Relaxed structures from a DFT study of the gas-phase ligand exchange NbF5 + AlH(CH3)2 → NbHF4 + Al(CH3)2F

They can include metastable forms and fragments. Learned potentials proposed many of the starting structures.

The products' complex (1 Al, 2 C, 5 F, 7 H and 1 Nb atoms, singlet), relaxed in ωB97X-D3(BJ):
16
pbc="F F F"
Nb 0.901 0.309 -2.121
F 0.064 1.958 -2.093
F -0.605 -0.591 -0.995
F 1.123 0.773 -0.082
F 2.155 -0.969 -1.654
F 1.928 0.829 -3.555
Al -0.271 -0.08 0.744
C -1.595 1.23 1.275
H -1.282 1.777 2.181
H -2.567 0.761 1.505
H -1.766 1.978 0.483
C 0.4 -1.61 1.724
H 1.147 -2.171 1.139
H 0.882 -1.306 2.669
H -0.409 -2.312 1.989
H -0.105 -0.576 -3.207

An intermediate (1 Al, 2 C, 5 F, 7 H and 1 Nb atoms, singlet), relaxed in ωB97X-D3(BJ):
16
pbc="F F F"
Nb -1.608 0.57 -1.466
F -0.665 2.171 -1.458
F -1.223 0.488 0.599
F -1.696 0.55 -3.299
F -1.963 -1.251 -1.358
F -3.238 1.203 -0.889
Al 0.469 -0.162 0.544
C 0.487 -2.032 1.049
H 0.439 -2.148 2.145
H 1.411 -2.532 0.713
H -0.367 -2.578 0.617
C 1.751 1.237 0.936
H 1.823 1.421 2.022
H 2.761 0.964 0.588
H 1.475 2.189 0.453
H 0.143 -0.089 -1.197
